Relaxed structures from a DFT study of Al in place of Hf paired with a vacancy of O at the 180° domain wall on (100) in polar orthorhombic (Pca21) HfO2

They can include metastable forms and reference structures, such as a clean host or a free molecule. Learned potentials proposed many of the starting structures, and made any amorphous part.

The defect with the wall at one place (AlHf63O127, charge +1), relaxed in r2SCAN+rVV10:
191
Lattice="5.0433 5.0175 0 -5.0433 5.0175 0 0.0001 -0.3324 41.897" pbc="T T T"
O -1.27 3.903 0.115
O 3.773 3.903 0.114
O -3.833 6.087 0.496
O 1.21 6.088 0.495
Hf -0.204 2.422 1.145
Hf -0.204 7.44 1.144
Hf -2.685 4.739 1.482
Hf 2.358 4.739 1.481
O -1.023 5.83 2.094
O 4.02 5.83 2.094
O 1.079 3.377 2.495
O 1.079 8.394 2.495
O -1.452 3.403 2.731
O -1.451 8.42 2.731
O -3.474 5.756 3.204
O 1.569 5.756 3.204
Hf -0.199 4.757 3.767
Hf -0.199 9.775 3.767
Hf 2.333 2.393 4.1
Hf 2.333 7.411 4.1
O -0.917 1.405 4.663
O -0.917 6.423 4.663
O 1.069 3.759 5.138
O 1.068 8.776 5.138
O -1.452 3.765 5.345
O 3.591 3.765 5.345
O -3.423 6.42 5.854
O 1.62 6.421 5.854
Hf -0.195 2.396 6.388
Hf -0.195 7.413 6.388
Hf -2.713 4.731 6.721
Hf 2.33 4.731 6.721
O -0.893 5.715 7.263
O 4.15 5.715 7.263
O 1.073 3.361 7.775
O 1.073 8.379 7.776
O -1.451 3.356 7.964
O -1.451 8.374 7.963
O -3.414 5.709 8.489
O 1.63 5.709 8.489
Hf -0.191 4.721 9.003
Hf -0.191 9.738 9.003
Hf 2.33 2.386 9.342
Hf 2.33 7.403 9.343
O -0.891 1.395 9.881
O -0.892 6.412 9.88
O 1.068 3.743 10.403
O 1.068 8.761 10.405
O -1.452 3.746 10.587
O 3.591 3.748 10.585
O -3.409 6.409 11.115
O 1.634 6.41 11.115
Hf -0.194 2.369 11.621
Hf -0.195 7.386 11.62
Hf -2.717 4.707 11.961
Hf 2.325 4.706 11.96
O -0.889 5.687 12.503
O 4.152 5.69 12.507
O 1.067 3.336 13.024
O 1.067 8.351 13.029
O -1.455 3.331 13.213
O -1.457 8.347 13.206
O -3.418 5.681 13.737
O 1.628 5.681 13.739
Hf -0.193 4.696 14.24
Hf -0.196 9.71 14.237
Hf 2.322 2.362 14.578
Hf 2.322 7.38 14.579
O -0.906 1.357 15.141
O -0.902 6.385 15.127
O 1.061 3.714 15.641
O 1.06 8.734 15.654
O -1.458 3.712 15.847
O 3.586 3.729 15.833
O -3.425 6.371 16.355
O 1.617 6.385 16.356
Hf -0.2 2.338 16.858
Hf -0.205 7.357 16.858
Hf -2.73 4.671 17.203
Hf 2.322 4.698 17.193
O -0.918 5.666 17.755
O 4.118 5.701 17.811
O 1.064 3.328 18.233
O 1.059 8.316 18.283
O -1.455 8.33 18.439
O -1.458 3.29 18.516
O -3.488 5.664 18.945
O 1.602 5.681 18.985
Hf -0.188 4.673 19.484
Hf -0.196 9.675 19.49
Hf 2.287 2.339 19.764
Hf 2.293 7.367 19.881
O -1.073 6.24 20.402
O -1.143 1.123 20.647
O 1.086 3.682 20.838
O 1.037 8.678 20.918
O 3.632 3.549 21.031
O -1.422 3.679 21.128
O 1.452 1.313 21.466
O 1.276 6.321 21.587
Al -0.25 7.266 21.71
Hf 2.631 4.927 22.151
Hf -0.004 2.494 22.285
Hf -2.562 4.849 22.342
O -1.223 6.429 23.042
O -1.615 1.493 23.141
O 1.335 3.978 23.475
O -3.624 3.674 23.622
O -1.103 3.815 23.709
O 3.859 3.958 23.665
O 1.058 1.38 23.969
Hf -2.276 7.522 24.61
Hf -2.261 2.563 24.816
Hf -4.86 4.796 24.983
Hf 0.129 4.727 25.08
O -1.614 5.827 25.566
O 3.482 5.86 25.604
O 1.451 3.437 26.059
O -3.578 3.484 26.135
O -1.058 8.472 26.228
O -1.039 3.503 26.277
O 0.986 5.962 26.484
O 0.902 0.811 26.745
Hf 2.747 4.825 27.281
Hf -2.357 4.883 27.349
Hf 0.217 2.463 27.687
Hf 0.214 7.543 27.655
O -1.617 1.51 28.162
O -1.596 6.544 28.16
O -3.59 3.877 28.718
O 1.456 3.883 28.657
O 3.99 3.874 28.842
O -1.067 3.856 28.867
O 0.917 6.49 29.31
O 0.927 1.5 29.381
Hf -2.316 2.49 29.936
Hf 2.739 2.508 29.94
Hf -4.84 4.827 30.292
Hf 0.197 4.825 30.27
O -1.621 5.817 30.77
O 3.424 5.808 30.775
O -3.589 3.438 31.307
O 1.458 3.451 31.293
O -1.061 3.46 31.482
O -1.06 8.477 31.478
O 0.904 0.788 32.003
O 0.904 5.814 31.983
Hf -2.321 4.812 32.559
Hf 2.717 4.816 32.557
Hf 0.195 2.477 32.898
Hf 0.198 7.493 32.901
O -1.625 1.492 33.395
O -1.622 6.508 33.395
O -3.587 3.847 33.925
O 1.454 3.846 33.919
O -1.068 3.836 34.11
O 3.974 3.837 34.107
O 0.898 1.484 34.619
O 0.902 6.497 34.614
Hf -2.325 2.471 35.182
Hf 2.717 2.47 35.18
Hf -4.846 4.805 35.514
Hf 0.197 4.805 35.515
O -1.617 5.796 36.028
O 3.426 5.795 36.028
O -3.59 3.432 36.542
O 1.454 3.433 36.54
O -1.066 3.443 36.748
O -1.066 8.46 36.747
O 0.92 0.779 37.219
O 0.92 5.798 37.218
Hf -2.331 4.806 37.803
Hf 2.712 4.805 37.803
Hf 0.199 2.44 38.137
Hf 0.199 7.458 38.137
O -1.57 1.446 38.676
O -1.57 6.464 38.676
O -3.592 3.8 39.156
O 1.451 3.799 39.155
O -1.079 3.822 39.391
O 3.965 3.823 39.391
O 1.025 1.368 39.786
O 1.025 6.386 39.786
Hf -2.359 2.464 40.421
Hf 2.684 2.464 40.421
Hf -4.84 4.78 40.759
Hf 0.203 4.78 40.759
O -1.209 1.116 41.385
O -1.209 6.133 41.385
O 1.271 3.298 41.772
O 1.271 8.315 41.772

The defect with the wall at one place (AlHf63O127, charge +1), relaxed in r2SCAN+rVV10:
191
Lattice="5.0433 5.0175 0 -5.0433 5.0175 0 0.0001 -0.3324 41.897" pbc="T T T"
O -1.302 3.867 0.11
O 3.741 3.867 0.11
O -3.857 6.055 0.48
O 1.186 6.055 0.48
Hf -0.221 2.393 1.141
Hf -0.221 7.411 1.141
Hf -2.698 4.715 1.475
Hf 2.345 4.715 1.475
O -1.029 5.796 2.096
O 4.014 5.796 2.096
O 1.081 3.339 2.483
O 1.081 8.357 2.483
O -1.45 3.371 2.726
O -1.45 8.388 2.726
O -3.472 5.722 3.197
O 1.572 5.722 3.197
Hf -0.183 4.708 3.765
Hf -0.182 9.725 3.765
Hf 2.361 2.344 4.097
Hf 2.361 7.362 4.097
O -0.889 1.358 4.665
O -0.889 6.375 4.665
O 1.106 3.71 5.128
O 1.106 8.728 5.128
O -1.412 3.713 5.343
O 3.632 3.713 5.343
O -3.38 6.366 5.852
O 1.663 6.366 5.852
Hf -0.144 2.345 6.389
Hf -0.144 7.363 6.388
Hf -2.655 4.683 6.723
Hf 2.389 4.683 6.723
O -0.83 5.66 7.267
O 4.213 5.659 7.267
O 1.144 3.304 7.769
O 1.144 8.321 7.77
O -1.38 3.301 7.963
O -1.38 8.319 7.963
O -3.339 5.653 8.492
O 1.704 5.653 8.492
Hf -0.107 4.654 9.006
Hf -0.107 9.671 9.007
Hf -2.62 7.338 9.347
Hf 2.423 7.338 9.347
O -0.798 1.33 9.887
O -0.797 6.348 9.887
O 1.169 3.677 10.402
O 1.169 8.695 10.403
O -1.347 3.678 10.588
O 3.696 3.678 10.588
O -3.299 6.338 11.12
O 1.744 6.338 11.12
Hf -0.079 2.3 11.626
Hf -0.08 7.318 11.628
Hf -2.596 4.639 11.968
Hf 2.447 4.639 11.967
O -0.762 5.614 12.514
O 4.281 5.614 12.513
O 1.201 3.259 13.025
O 1.201 8.275 13.03
O -1.322 3.256 13.214
O -1.322 8.274 13.212
O -3.277 5.604 13.748
O 1.768 5.606 13.749
Hf -0.046 4.609 14.247
Hf -0.049 9.63 14.246
Hf -2.565 7.295 14.587
Hf 2.481 7.295 14.589
O -0.743 1.284 15.142
O -0.74 6.301 15.142
O 1.228 3.632 15.645
O 1.225 8.65 15.657
O -1.288 3.636 15.85
O 3.753 3.636 15.84
O -3.244 6.289 16.372
O 1.791 6.295 16.375
Hf -0.018 2.257 16.876
Hf -0.025 7.275 16.863
Hf -2.548 4.587 17.21
Hf 2.504 4.599 17.207
O -0.704 0.563 17.78
O -0.733 5.595 17.79
O 1.263 3.226 18.246
O 1.251 8.228 18.283
O -1.274 3.211 18.491
O -1.257 8.249 18.465
O -3.231 5.55 19
O 1.819 5.57 19.01
Hf 0.003 4.581 19.493
Hf 0.007 9.58 19.498
Hf -2.456 7.218 19.812
Hf 2.511 7.254 19.852
O -0.767 1.201 20.438
O -0.661 6.237 20.457
O 1.303 3.562 20.813
O 1.276 8.596 20.906
O -1.237 3.619 21.137
O -1.161 8.504 21.138
O -3.273 6.281 21.553
O 1.749 6.249 21.705
Al 0.117 7.085 21.984
Hf 0.013 2.246 22.113
Hf 2.592 4.497 22.27
Hf -2.65 4.559 22.397
O 4.105 5.726 23.036
O -0.664 5.85 23.156
O 1.084 3.561 23.454
O 1.02 8.181 23.453
O -1.453 3.371 23.74
O 3.511 3.4 23.821
O -3.592 5.731 23.976
Hf 4.84 4.663 24.727
Hf -0.26 4.71 24.809
Hf 2.262 2.317 24.973
Hf 2.288 7.452 25.031
O 3.318 5.804 25.496
O -1.612 5.872 25.73
O 1.111 3.642 26.057
O -3.91 3.683 26.099
O -1.401 3.462 26.277
O 3.67 3.475 26.329
O 0.943 6.168 26.265
O 0.931 1.127 26.542
Hf -2.578 4.912 27.35
Hf 2.491 4.87 27.275
Hf -0.012 2.535 27.646
Hf -0.028 7.546 27.615
O 3.275 6.52 28.119
O -1.741 6.519 28.217
O 1.255 3.88 28.643
O -3.809 3.859 28.666
O -1.276 3.872 28.877
O 3.782 3.876 28.869
O 0.78 6.45 29.224
O 0.758 1.473 29.297
Hf -2.506 2.487 29.915
Hf 2.551 2.507 29.936
Hf 0.019 -0.183 30.265
Hf 0.015 4.837 30.263
O -1.771 5.837 30.782
O 3.263 5.828 30.758
O 1.276 3.46 31.276
O 1.281 8.462 31.27
O -1.233 3.464 31.479
O -1.232 8.487 31.485
O 0.761 5.833 31.948
O 0.756 0.801 31.968
Hf -2.48 4.814 32.549
Hf 2.56 4.82 32.55
Hf 0.044 2.478 32.887
Hf 0.044 7.496 32.891
O -1.756 6.494 33.391
O 3.284 6.498 33.384
O -3.73 3.836 33.907
O 1.313 3.838 33.904
O -1.209 3.828 34.108
O 3.834 3.829 34.109
O 0.772 1.471 34.597
O 0.776 6.484 34.592
Hf -2.451 2.454 35.176
Hf 2.592 2.454 35.176
Hf -4.966 4.794 35.507
Hf 0.077 4.792 35.508
O -1.726 5.788 36.022
O 3.317 5.788 36.02
O -3.7 3.421 36.53
O 1.343 3.421 36.53
O -1.173 3.429 36.748
O -1.173 8.447 36.748
O 0.827 0.766 37.202
O 0.827 5.784 37.2
Hf -2.428 4.791 37.801
Hf 2.615 4.791 37.801
Hf 0.114 2.425 38.133
Hf 0.114 7.443 38.133
O -1.64 1.417 38.672
O -1.64 6.434 38.673
O -3.664 3.768 39.15
O 1.379 3.768 39.15
O -1.15 3.796 39.392
O 3.893 3.796 39.393
O 0.963 1.337 39.77
O 0.963 6.355 39.77
Hf -2.416 2.425 40.421
Hf 2.628 2.425 40.422
Hf -4.891 4.746 40.756
Hf 0.152 4.746 40.756
O -1.251 1.086 41.387
O -1.251 6.103 41.387
O 1.233 3.27 41.765
O 1.233 8.287 41.765

The defect with the wall at one place (AlHf63O127, charge +1), relaxed in r2SCAN+rVV10:
191
Lattice="5.0433 5.0175 0 -5.0433 5.0175 0 0.0001 -0.3324 41.897" pbc="T T T"
O -1.302 3.889 0.113
O 3.741 3.889 0.113
O -3.856 6.086 0.472
O 1.187 6.086 0.472
Hf -0.209 2.435 1.144
Hf -0.209 7.452 1.144
Hf -2.689 4.763 1.472
Hf 2.354 4.764 1.472
O -1.026 5.848 2.095
O 4.017 5.848 2.095
O 1.083 3.404 2.483
O 1.083 8.422 2.483
O -1.442 3.43 2.727
O -1.442 8.447 2.727
O -3.467 5.794 3.191
O 1.577 5.794 3.191
Hf -0.184 4.787 3.762
Hf -0.184 9.805 3.762
Hf 2.357 2.422 4.094
Hf 2.357 7.44 4.094
O -0.887 1.444 4.661
O -0.887 6.462 4.661
O 1.106 3.803 5.125
O 1.106 8.82 5.125
O -1.417 3.807 5.339
O 3.627 3.807 5.339
O -3.387 6.464 5.849
O 1.656 6.464 5.849
Hf -0.147 2.453 6.383
Hf -0.147 7.471 6.383
Hf -2.658 4.786 6.718
Hf 2.385 4.786 6.718
O -0.84 5.774 7.261
O 4.204 5.774 7.261
O 1.134 3.423 7.767
O 1.134 8.441 7.767
O -1.386 3.421 7.958
O -1.386 8.439 7.958
O -3.344 5.778 8.485
O 1.7 5.778 8.485
Hf -0.119 4.792 8.999
Hf -0.119 9.809 9
Hf 2.409 2.453 9.339
Hf 2.409 7.471 9.34
O -0.805 1.474 9.88
O -0.805 6.491 9.88
O -3.885 3.826 10.396
O 1.159 3.826 10.395
O -1.362 3.828 10.578
O 3.681 3.828 10.578
O -3.316 6.494 11.114
O 1.727 6.494 11.114
Hf -0.093 2.465 11.617
Hf -0.093 7.482 11.618
Hf -2.61 4.798 11.958
Hf 2.433 4.798 11.957
O -0.781 0.767 12.502
O -0.781 5.784 12.502
O 1.181 3.435 13.019
O 1.181 8.452 13.023
O -1.338 3.433 13.203
O -1.339 8.451 13.203
O -3.291 5.786 13.738
O 1.754 5.787 13.738
Hf -0.069 4.804 14.236
Hf -0.071 9.824 14.235
Hf -2.587 2.466 14.577
Hf 2.454 2.466 14.576
O -0.76 1.484 15.13
O -0.755 6.505 15.126
O -3.839 3.839 15.645
O 1.207 3.838 15.636
O -1.315 3.844 15.832
O 3.729 3.842 15.828
O -3.269 6.502 16.364
O 1.768 6.509 16.364
Hf -0.043 2.48 16.861
Hf -0.047 7.497 16.851
Hf -2.573 4.802 17.194
Hf 2.483 4.814 17.194
O -0.728 0.789 17.766
O -0.76 5.816 17.758
O 1.234 3.453 18.24
O 1.217 8.467 18.271
O -1.301 3.442 18.468
O -1.288 8.487 18.462
O -3.248 5.786 19.003
O 1.795 5.811 18.985
Hf -0.03 4.837 19.465
Hf -0.024 9.836 19.49
Hf -2.57 2.482 19.83
Hf 2.548 2.451 19.81
O -0.803 1.459 20.431
O -0.678 6.511 20.401
O 1.275 3.842 20.804
O -3.811 3.826 20.897
O 3.851 3.736 21.146
O -1.285 3.904 21.092
O 1.707 1.546 21.574
O 1.729 6.521 21.679
Al 0.104 7.378 21.934
Hf -0.035 2.588 22.093
Hf 2.586 4.791 22.258
Hf -2.678 4.85 22.382
O -0.948 1.037 23.037
O -0.72 6.141 23.051
O 1.079 3.862 23.44
O 1.029 8.467 23.453
O -1.444 3.703 23.708
O 3.485 3.807 23.872
O -3.467 5.961 24.079
Hf 4.817 5.044 24.744
Hf -0.308 5.072 24.748
Hf 2.25 2.648 25.011
Hf -2.746 2.816 25.061
O -1.116 1.641 25.592
O -1.164 6.631 25.69
O 0.953 3.945 26.025
O -4.05 3.985 26.113
O 1.288 6.422 26.227
O -1.56 4.049 26.286
O 3.524 4.003 26.379
O 1.3 1.527 26.632
Hf -0.259 2.659 27.335
Hf -0.275 7.665 27.348
Hf 2.188 4.997 27.587
Hf -2.863 5.043 27.679
O -1.573 1.415 28.206
O -1.506 6.408 28.302
O 1.137 3.57 28.643
O 1.131 8.577 28.655
O -1.372 3.82 28.896
O 3.671 3.825 28.909
O 1.072 6.077 29.098
O 1.096 1.043 29.227
Hf -2.493 2.37 29.921
Hf 2.561 2.386 29.953
Hf 0.014 4.713 30.25
Hf 0.012 9.708 30.277
O -1.666 5.778 30.845
O 3.363 5.77 30.813
O 1.284 3.363 31.263
O 1.292 8.364 31.266
O -1.222 3.371 31.493
O -1.229 8.388 31.517
O 0.805 0.725 31.948
O 0.821 5.764 31.907
Hf -2.457 4.737 32.556
Hf 2.579 4.746 32.557
Hf 0.058 2.382 32.886
Hf 0.06 7.396 32.895
O -1.725 6.402 33.422
O 3.313 6.411 33.411
O -3.72 3.756 33.901
O 1.322 3.76 33.894
O -1.193 3.751 34.117
O 3.849 3.752 34.122
O 0.799 1.395 34.595
O 0.807 6.401 34.585
Hf -2.441 2.399 35.183
Hf 2.601 2.397 35.182
Hf -4.959 4.734 35.51
Hf 0.084 4.731 35.511
O -1.707 5.741 36.035
O 3.335 5.741 36.032
O 1.35 3.378 36.531
O 1.35 8.394 36.53
O -1.171 3.385 36.755
O -1.171 8.403 36.757
O 0.834 0.73 37.204
O 0.833 5.749 37.202
Hf -2.419 4.762 37.806
Hf 2.624 4.763 37.805
Hf 0.119 2.393 38.135
Hf 0.119 7.411 38.135
O -1.637 1.391 38.684
O -1.638 6.408 38.685
O -3.668 3.753 39.148
O 1.376 3.754 39.148
O -1.149 3.778 39.396
O 3.894 3.779 39.397
O 0.968 1.33 39.773
O 0.968 6.347 39.772
Hf -2.42 2.423 40.427
Hf 2.623 2.424 40.427
Hf -4.899 4.752 40.755
Hf 0.144 4.752 40.754
O -1.246 1.103 41.397
O -1.246 6.121 41.397
O 1.237 3.295 41.765
O 1.237 8.312 41.765
